Relaxed point defects in LiInTe2 (Pna21)

Each is one defect in a periodic cell, named by the atoms that it adds and removes. Nearby atoms may have rearranged, and its site needn't be the most stable one. Unless it was free, the lattice is the bulk crystal's, which may come from another functional.

One interstitial H atom (HIn4Li4Te8, net moment 1 μB), relaxed in r2SCAN with the lattice free:
17
Lattice="0.0306 0.0394 7.4856 7.9761 -0.0024 0.0321 -0.0028 9.2161 0.0485" pbc="T T T"
Li 0.753 5.713 0.045
In 0.632 1.194 0.058
H 2.734 8.155 1.883
Te 4.256 8.086 2.656
Te 4.622 3.403 2.839
Te 0.624 5.67 2.827
Te 0.57 1.268 2.862
Li 3.171 1.235 3.788
Li 7.206 3.486 3.815
In 3.25 5.656 3.763
In 7.364 8.054 3.844
Te 3.322 1.206 6.557
Te 7.325 3.52 6.588
Te 3.416 5.827 6.564
Te 7.475 8.072 6.71
Li 4.798 8.131 7.347
In 4.663 3.489 7.504
